Relaxed structures: amorphous Ge35Sb32S33

A learned potential made each cell by melting and quenching, and DFT then relaxed it at 0 K.

A cell of the glass, with its volume free (35 Ge, 33 S and 32 Sb atoms), relaxed in r2SCAN+rVV10:
100
Lattice="13.9658 0 0 0 13.9658 0 0 0 13.9658" pbc="T T T"
Sb 1.74 3.27 0.144
Sb 11.659 10.643 0.257
Ge 3.956 12.885 0.534
Sb 10.409 3.618 0.601
Sb 8.406 5.714 0.663
Ge 2.539 7.048 0.671
Ge 7.986 12.1 0.711
Sb 12.359 5.658 1.106
Sb 11.955 0.51 1.164
Ge 6.537 1.816 1.215
Sb 2.68 10.633 1.337
Ge 2.927 1.01 1.425
Sb 4.047 4.839 1.357
Sb 6.169 8.05 1.488
Sb 13.752 12.297 1.615
S 10.895 8.913 1.868
Ge 9.608 13.489 2.044
Ge 0.169 3.965 2.169
Ge 7.25 10.338 2.261
S 4.715 1.778 2.582
Sb 0.865 7.809 2.717
Ge 8.404 1.523 2.877
Sb 10.053 3.51 3.448
Ge 9.364 9.625 3.36
Ge 1.543 0.896 3.506
Sb 13.02 1.864 3.504
Sb 7.81 5.318 3.472
S 5.846 11.477 3.632
Ge 1.536 5.392 3.703
Ge 2.875 9.339 3.712
Ge 4.836 7.823 3.83
S 13.573 11.755 4.033
Sb 4.204 5.24 4.176
Sb 9.699 12.107 4.279
S 11.979 5.948 4.67
S 2.61 2.332 4.937
Ge 1.414 12.853 4.916
S 7.627 1.184 4.98
Sb 8.966 7.512 4.987
Ge 13.891 5.159 5.524
S 12.074 9.333 5.469
Ge 2.631 10.864 5.738
Sb 11.648 13.48 5.715
Ge 6.13 10.659 5.751
Sb 6.337 8.022 6.056
Ge 8.112 11.852 6.421
Ge 9.436 1.105 6.463
S 13.338 3.21 6.528
Ge 11.531 7.347 6.575
Ge 1.368 2.085 6.778
S 0.339 7.018 6.753
S 0.924 13.842 6.947
Sb 6.076 3.589 7.048
Ge 4.431 11.841 7.113
S 1.097 10.154 7.291
Sb 11.757 10.916 7.323
Sb 9.871 3.566 7.444
S 9.36 10.356 7.544
Sb 5.16 0.791 7.587
Ge 7.734 13.909 7.772
S 4.078 4.649 8.115
Ge 2.454 3.227 8.796
S 7.841 3.37 8.87
Ge 0.784 6.696 8.905
Ge 2.377 9.683 9.039
S 4.403 10.533 9.019
S 8.689 6.66 9.135
S 12.435 0.436 9.197
S 2.804 7.49 9.298
S 0.671 4.551 9.467
Ge 6.42 7.578 9.511
Sb 11.418 2.628 9.781
S 12.941 7.814 9.786
S 8.477 13.378 9.843
Ge 9.632 8.718 9.931
S 7.44 9.666 10.292
Sb 5.454 1.554 10.359
Ge 1.848 13.344 10.641
S 11.767 11.093 10.704
S 1.511 10.274 11.036
Sb 9.074 1.515 11.052
Sb 2.769 1.963 11.112
Ge 13.393 9.56 11.17
Ge 12.327 13.281 11.155
Sb 5.85 12.863 11.344
Ge 8.462 5.877 11.423
S 6.246 6.586 11.643
S 9.626 7.878 12.229
S 3.458 12.512 12.263
S 10.645 0.116 12.384
Sb 13.079 5.086 12.369
S 0.204 13.322 12.381
Sb 1.933 5.675 12.474
S 13.632 2.707 12.648
Ge 7.65 9.154 12.617
S 8.844 11.204 12.843
S 13.259 8.937 13.308
Sb 4.199 8.915 13.613
Sb 6.29 4.025 13.658
Ge 6.256 13.642 13.918

A cell of the glass, with its volume free (35 Ge, 33 S and 32 Sb atoms), relaxed in r2SCAN+rVV10:
100
Lattice="13.9213 0 0 0 13.9213 0 0 0 13.9213" pbc="T T T"
S 9.268 8.202 0.008
Ge 7.992 0.976 0.314
Ge 7.825 10.148 0.476
Ge 1.195 13.793 0.463
S 11.565 5.72 0.859
Ge 7.498 6.64 0.851
Sb 8.336 3.548 0.99
S 6.023 8.615 1.006
Sb 4.111 11.302 1.14
Sb 5.452 3.748 1.311
S 0.728 3.804 1.262
Ge 3.531 13.877 1.397
Ge 12.216 3.393 1.468
Ge 13.157 7.088 1.591
Sb 1.488 10.392 1.748
S 13.337 0.439 1.805
S 12.225 9.094 2.009
Ge 10.086 8.495 2.089
Sb 7.071 13.433 2.305
Ge 2.278 5.474 2.376
S 8.991 10.364 2.588
Ge 5.236 9.636 2.971
S 9.702 6.694 3.358
Ge 2.597 0.555 3.528
Sb 5.972 1.946 3.461
Ge 1.148 2.58 3.451
S 0.305 6.557 3.497
S 3.501 8.424 3.643
S 11.812 3.674 3.755
Sb 9.384 0.197 3.86
Sb 8.637 3.013 3.851
S 6.142 5.954 3.946
Ge 13.511 13.667 4.005
S 2.817 4.079 4.105
Sb 1.715 12.004 4.172
Ge 7.885 7.163 4.624
S 11.766 11.915 4.727
Sb 7.208 9.752 4.852
Ge 12.53 5.488 5.054
Ge 4.36 6.903 5.255
Sb 5.208 12.368 5.474
Ge 13.858 1.983 5.59
Sb 3.982 1.028 5.73
Sb 13.38 10.354 5.898
Ge 7.685 13.557 5.957
Sb 11.137 8.623 6.343
S 5.535 8.668 6.386
S 0.212 4.292 6.531
S 8.566 6.314 6.568
Ge 11.735 1.561 6.749
Ge 11.366 13.073 6.73
Sb 1.411 0.149 6.914
Sb 7.094 2.111 6.858
Sb 1.52 7.636 7.049
Sb 9.717 3.144 7.645
Ge 9.179 12.376 7.585
Ge 6.533 6.715 7.744
Ge 4.386 11.511 7.909
Sb 3.768 3.931 8.065
Ge 12.915 7.708 8.144
Ge 9.643 9.966 8.121
Sb 13.303 12.079 8.313
Ge 2.856 9.527 8.546
S 11.782 5.894 8.885
Ge 7.666 8.664 8.955
Sb 13.589 4.215 9.087
Sb 12.496 1.341 9.329
Sb 2.169 1.768 9.27
Ge 3.97 13.613 9.324
Sb 6.392 1.084 9.426
Sb 2.26 6.04 9.401
Sb 6.508 11.083 9.443
S 7.432 4.887 9.491
Ge 11.514 10.605 9.685
Ge 8.828 13.711 9.671
S 9.988 1.841 9.822
Sb 4.487 7.842 9.908
S 13.116 8.915 10.187
Sb 5.419 3.655 10.439
Sb 1.312 10.486 10.58
S 8.941 8.031 10.742
Ge 8.192 6.004 11.318
S 3.507 12.838 11.418
S 11.283 11.344 11.805
S 13.075 4.368 11.9
S 9.843 4.705 11.98
Sb 5.121 11.02 12.016
Sb 9.033 12.291 11.988
Ge 2.924 2.267 12.058
Ge 11.611 6.234 12.246
Sb 3.167 8.874 12.226
S 2.816 4.652 12.399
S 0.925 1.263 12.628
S 6.335 0.699 12.696
S 6.457 6.194 12.686
S 9.91 0.234 13.322
Ge 0.8 5.056 13.252
Ge 4.584 1.634 13.828
S 0.685 7.306 13.813
S 0.617 11.7 13.768

A cell of the glass, with its volume free (35 Ge, 33 S and 32 Sb atoms), relaxed in r2SCAN+rVV10:
100
Lattice="13.8775 0 0 0 13.8775 0 0 0 13.8775" pbc="T T T"
S 10.073 9.715 0.13
S 8.017 13.126 0.311
Sb 2.269 13.654 0.332
Ge 4.862 0.54 0.372
S 10.534 1.259 0.38
Ge 10.406 12.574 0.369
S 1.197 4.87 0.504
S 13.041 7.752 0.466
S 13.161 11.574 0.507
Sb 5.488 6.724 0.668
Sb 12.943 1.673 0.867
Ge 12.904 4.393 0.951
Sb 2.095 9.049 1.137
Ge 4.432 2.821 1.3
Ge 5.985 12.306 1.309
S 9.061 6.569 1.611
S 6.495 3.241 2.15
Ge 9.715 8.617 2.092
S 3.633 6.423 2.314
Sb 4.243 10.242 2.638
Sb 0.257 10.679 2.643
S 7.898 9.756 2.683
Sb 2.315 2.296 2.921
S 10.603 12.295 2.85
Sb 2.516 12.527 2.975
S 12.637 5.016 3.283
S 10.493 2.186 3.425
S 11.303 8.669 3.664
Sb 6.553 13.545 3.804
Ge 8.966 5.804 3.868
Ge 6.764 4.604 3.969
Ge 8.656 11.5 4.02
Ge 11.04 0.179 4.183
Ge 4.453 5.658 4.272
S 13.218 13.761 4.474
Sb 4.318 1.262 4.752
Ge 11.91 3.319 4.797
Ge 2.572 4.138 4.81
Ge 0.487 5.484 4.845
Sb 0.923 8.115 4.822
Ge 10.195 9.954 5.232
Ge 0.144 1.837 5.298
Sb 7.472 7.751 5.25
Ge 3.882 10.335 5.355
S 7.205 3.281 5.739
Sb 3.538 7.707 5.897
Sb 6.243 11.513 5.864
S 9.696 0.092 6.013
S 11.885 11.033 6.286
Sb 1.689 11.606 6.34
Sb 10.392 4.975 6.551
S 9.355 8.499 6.698
Ge 3.196 13.744 6.729
S 6.588 6.36 7.145
Ge 5.472 2.507 7.15
Sb 13.229 8.085 7.239
Sb 3.044 3.893 7.446
Sb 13.29 5.222 7.351
Ge 10.79 12.603 7.466
S 13.592 1.516 7.737
Sb 10.512 2.454 8.03
Sb 5.47 13.241 8.104
Ge 8.252 5.337 8.343
Sb 5.684 9.133 8.339
S 8.925 11.737 8.41
Sb 2.07 1.394 8.611
Sb 3.665 7.091 8.752
Ge 1.424 8.568 8.898
Ge 2.11 10.943 8.923
Ge 12.397 13.756 9.126
S 8.411 1.823 9.157
Ge 6.776 3.486 9.221
Ge 4.501 11.169 9.613
S 11.385 9.289 9.705
S 9.11 6.894 9.789
S 11.494 3.721 10.005
Ge 7.37 8.195 10.18
Ge 9.811 10.793 10.225
Sb 0.445 12.246 10.616
Sb 13.198 5.907 10.765
Ge 11.784 1.663 10.869
S 0.637 8.221 11.08
Ge 12.947 9.985 11.164
S 8.122 9.946 11.406
S 10.743 12.361 11.442
S 3.214 4.48 11.504
S 6.307 6.838 11.614
Sb 7.85 13.497 11.744
Ge 6.472 3.316 11.783
S 5.675 1.038 12.027
Ge 9.61 1.622 12.126
Sb 0.292 1.68 12.119
Ge 1.059 4.319 12.197
Sb 4.208 8.017 12.262
Sb 5.031 10.873 12.275
S 8.508 3.485 12.758
Sb 2.261 11.1 12.936
Sb 11.475 6.169 13.193
Ge 4.713 4.395 13.268
Ge 12.257 9.689 13.525

A cell of the glass, with its volume free (35 Ge, 33 S and 32 Sb atoms), relaxed in r2SCAN+rVV10:
100
Lattice="13.8827 0 0 0 13.8827 0 0 0 13.8827" pbc="T T T"
Sb 12.275 8.881 0.104
Sb 7.243 1.226 0.178
Ge 2.576 7.427 0.174
Ge 6.649 11.294 0.502
Sb 9.689 13.477 0.934
Ge 3.426 4.029 1.069
S 0.087 2.008 1.207
Ge 0.396 7.551 1.233
S 13.464 5.424 1.282
Ge 5.921 8.963 1.262
S 2.834 12.947 1.385
S 7.777 4.875 1.462
Ge 8.43 7.011 1.717
S 13.013 12.196 1.678
Ge 1.127 3.908 1.849
Sb 4.375 6.411 1.922
S 10.594 7.134 2.118
S 4.294 2.395 2.392
S 7.005 12.617 2.359
Ge 2.181 10.71 2.538
S 11.074 1.258 2.78
Ge 2.975 0.632 2.991
Ge 11.048 4.981 3.045
S 7.385 8.441 3.045
S 4.406 10.158 3.18
S 7.759 1.997 3.439
Ge 1.039 8.497 3.369
Ge 12.635 13.612 3.434
Ge 7.705 4.185 3.611
Ge 5.563 11.949 3.907
S 1.041 3.436 4.015
Ge 2.828 6.955 4.074
Ge 0.985 0.147 4.405
S 5.908 5.164 4.544
S 1.349 11.755 4.537
S 12.701 5.934 4.635
S 4.441 13.746 4.576
S 9.338 5.144 4.715
Sb 11.012 9.641 4.69
Ge 9.694 1.656 4.769
S 9.476 13.058 4.991
Ge 13.23 8.148 5.122
Ge 2.351 4.831 5.222
Ge 11.673 12.216 5.325
Sb 4.573 3.435 5.678
S 6.49 11.162 5.786
S 12.482 2.384 5.915
Sb 3.462 8.559 6.143
S 6.781 1.177 6.594
Ge 12.622 4.557 6.586
Sb 0.654 1.325 6.828
Sb 9.388 8.839 6.955
Sb 7.925 12.863 7.014
Sb 3.447 11.882 7.235
Sb 0.921 7.84 7.329
Ge 10.459 4.944 7.638
Sb 1.266 4.965 7.689
Sb 12.741 13.089 7.685
Sb 7.612 4.908 7.786
Sb 5.107 7.327 8.099
S 3.709 0.349 8.158
Ge 7.717 2.252 8.345
Sb 11.415 7.338 8.277
Sb 10.099 1.048 8.436
Sb 4.475 4.578 8.395
Ge 9.936 11.09 8.426
Ge 0.96 11.63 8.515
S 4.481 11.27 9.444
Ge 11.016 3.358 9.458
S 8.02 10.628 9.754
S 13.013 2.362 9.853
Sb 0.088 9.493 9.968
Ge 3.475 13.15 10.113
S 6.434 1.835 10.167
S 1.248 13.033 10.319
Sb 3.497 8.221 10.375
Sb 7.967 5.932 10.497
Sb 11.309 10.486 10.665
Sb 10.346 7.719 10.847
Ge 9.665 0.2 10.879
Sb 0.073 6.009 10.915
Ge 8.101 12.203 11.314
Ge 13.827 3.478 11.64
Ge 8.108 1.911 11.674
Sb 9.7 4.033 11.727
S 5.536 8.687 11.679
S 1.904 2.362 11.776
Ge 2.549 6.234 11.905
S 4.127 13.848 12.127
Sb 3.79 3.857 12.237
Ge 6.119 6.655 12.577
Sb 11.592 0.163 12.698
Ge 11.95 6.458 12.715
Sb 0.402 10.52 12.674
Ge 6.186 13.056 12.672
S 8.806 11.327 13.372
S 7.901 7.879 13.575
Sb 12.075 2.904 13.667
Sb 3.016 10.008 13.718
Sb 0.565 13.246 13.81

A cell of the glass, with its volume free (35 Ge, 33 S and 32 Sb atoms), relaxed in r2SCAN+rVV10:
100
Lattice="13.8577 0 0 0 13.8577 0 0 0 13.8577" pbc="T T T"
S 8.527 4.401 0.062
Ge 4.5 4.51 0.096
Ge 1.732 11.536 0.13
S 3.002 7.553 0.796
Sb 12.296 2.494 0.873
Sb 2.016 3.986 1.006
Sb 4.306 11.355 0.981
Ge 0.661 13.598 0.968
Sb 6.421 1.318 1.069
Sb 11.724 9.088 1.268
Sb 13.037 6.44 1.383
Ge 5.165 7.426 1.488
S 8.951 7.473 1.534
Ge 4.045 0.134 1.615
S 5.653 5.269 1.947
Sb 10.2 12.902 1.97
Ge 7.942 9.555 2.059
Ge 9.928 1.808 2.152
Ge 7.895 3.662 2.294
Ge 1.482 7.444 2.466
Sb 1.344 10.082 2.905
Ge 8.964 5.835 3.05
S 5.935 8.729 3.061
Ge 0.259 13.855 3.375
Sb 13.701 2.671 3.622
Ge 2.489 3.371 3.633
Ge 12.086 12.531 3.796
S 11.056 5.779 3.918
Sb 12.558 9.877 3.968
Ge 4.12 0.056 4.096
Ge 2.198 5.845 4.247
S 9.08 10.052 4.164
Sb 5.423 11.544 4.197
S 10.414 2.363 4.365
S 7.569 0.159 4.546
S 6.318 3.588 4.9
S 7.741 6.519 4.852
S 4.172 6.74 4.879
Ge 5.798 1.47 5.217
Sb 2.891 10.507 5.258
Sb 1.923 13.253 5.42
Ge 8.751 8.384 5.539
Ge 9.452 0.771 5.626
S 0.917 6.794 5.921
Ge 11.399 13.175 6.096
Sb 10.235 5.235 6.166
Sb 12.985 4.155 6.355
Sb 5.099 5.19 6.535
Sb 13.196 1.319 6.735
S 10.496 7.688 6.802
Ge 6.382 11.096 6.753
S 2.993 3.913 6.94
S 7.076 8.882 6.997
S 5.336 1.083 7.383
S 9.106 2.078 7.447
S 8.103 12.286 7.586
Ge 1.92 5.762 7.685
Sb 0.119 10.269 7.737
Sb 11.14 11.093 7.714
S 4.694 11.126 8.254
Ge 7.13 1.85 8.433
S 3.517 7.035 8.606
Sb 1.327 0.849 8.842
Ge 8.234 7.555 8.804
Sb 13.498 5.417 8.919
S 6.87 3.941 9.187
Sb 12.994 8.258 9.626
Sb 11.397 1.433 9.722
S 10.485 5.289 9.759
Ge 8.288 12.617 9.818
Sb 0.416 12.186 9.911
S 6.14 7.979 10.011
S 9.547 9.023 10.011
Ge 5.407 10.026 10.041
S 7.182 0.673 10.32
Sb 11.024 12.468 10.351
Ge 8.655 4.134 10.596
Ge 3.215 6.425 10.816
S 2.683 4.195 10.92
Ge 0.448 4.205 11.203
S 4.204 13.441 11.239
Sb 13.804 1.523 11.317
S 7.061 11.113 11.257
S 3.615 9.925 11.357
Ge 2.523 11.951 11.583
Sb 1.147 8.119 11.675
Ge 11.13 6.11 11.842
Sb 9.582 1.996 11.904
Ge 7.776 5.809 12.175
Ge 5.29 6.222 12.277
Sb 9.352 8.095 12.309
Ge 13.521 6.164 12.6
Ge 5.577 12.353 12.654
S 5.55 2.682 13.068
Sb 13.273 10.386 13.13
Ge 10.726 4.042 13.216
S 5.862 8.153 13.365
S 7.355 13.433 13.478
Sb 2.379 1.406 13.744
Sb 12.108 13.205 13.662

A cell of the glass, with its volume free (35 Ge, 33 S and 32 Sb atoms), relaxed in r2SCAN+rVV10:
100
Lattice="13.8453 0 0 0 13.8453 0 0 0 13.8453" pbc="T T T"
Sb 6.117 11.634 0.326
Sb 3.387 12.517 0.363
Ge 10.713 4.673 0.665
S 6.274 6.334 0.779
Sb 1.922 2.011 1.101
S 9.785 6.683 1.255
Ge 7.598 13.618 1.444
Sb 6.25 2.118 1.727
Sb 4.163 5.802 1.976
S 0.91 6.216 2.132
Sb 11.196 0.642 2.323
Ge 7.885 5.927 2.266
S 0.091 2.915 2.422
Sb 6.67 9.743 2.423
Sb 0.074 12.473 2.396
Ge 2.541 11.357 2.601
Ge 10.655 3.292 2.73
Sb 9.627 10.45 2.696
Sb 3.709 8.83 2.792
Ge 8.174 3.584 3.008
Sb 12.747 9.863 3.002
Ge 1.13 8.172 3.26
Sb 9.015 13.081 3.687
Ge 0.59 4.672 3.755
Ge 4.87 1.067 3.879
S 7.55 7.305 4.046
S 11.607 6.868 4.235
Ge 4.059 12.567 4.154
S 2.82 1.99 4.303
Ge 12.044 4.614 4.489
Sb 5.038 5.314 4.632
Ge 2.702 4.127 5.016
Sb 6.152 11.054 4.983
S 12.97 0.26 5.152
S 1.239 7.249 5.381
Sb 7.461 3.653 5.564
Sb 3.815 9.44 5.644
Ge 12.364 10.084 5.659
S 6.046 0.977 5.798
S 9.886 2.306 5.875
Ge 12.935 7.671 5.881
Sb 9.818 9.474 5.926
Sb 8.721 6.224 6.064
S 2.944 12.84 6.162
Ge 12.054 12.525 6.514
Ge 4.709 7.104 6.595
Ge 0.585 1.022 6.801
Ge 11.142 4.166 6.803
Sb 9.285 12.092 7.15
Ge 4.522 0.16 7.305
S 2.35 4.062 7.274
Ge 9.557 0.903 7.602
S 12.931 2.953 7.819
S 12.68 6.44 7.752
Ge 6.812 6.93 7.896
Ge 2.995 6.101 8.14
S 5.888 12.534 8.316
S 13.191 13.376 8.415
S 6.337 3.017 8.558
Sb 10.025 8.211 8.625
Sb 0.219 9.837 8.647
Ge 11.717 1.299 8.773
Ge 0.738 7.185 8.788
Sb 7.437 9.368 9.006
Sb 4.044 2.17 9.213
S 9.416 3.828 9.32
Ge 8.112 1.906 9.379
S 3.839 9.319 9.527
S 2.583 12.516 9.784
Sb 10.355 12.251 9.868
Sb 6.806 5.53 10.242
S 1.272 1.693 10.258
Sb 11.708 9.775 10.334
Ge 4.916 12.234 10.388
Ge 2.041 10.416 10.451
Sb 3.918 5.471 10.589
S 11.575 1.556 11.003
S 0.243 6.721 10.98
S 4.865 0.742 11.133
Ge 10.783 3.698 11.079
S 10.093 6.692 11.149
Ge 4.561 8.014 11.247
Sb 7.95 11.771 11.385
Ge 12.98 4.817 11.515
Sb 7.175 8.136 11.587
S 13.527 12.29 11.706
Sb 7.369 0.778 11.767
Ge 1.606 13.701 11.82
Ge 0.738 2.981 12.002
Ge 11.168 7.792 12.72
S 9.498 3.613 12.931
Ge 2.348 10.299 12.908
S 2.475 3.739 13.22
S 3.642 8.514 13.267
S 13.828 1.422 13.46
S 12.587 5.606 13.619
Sb 9.792 0.034 13.682
S 0.402 9.492 13.722
Sb 10.366 11.036 13.693
Ge 13.11 11.488 13.799
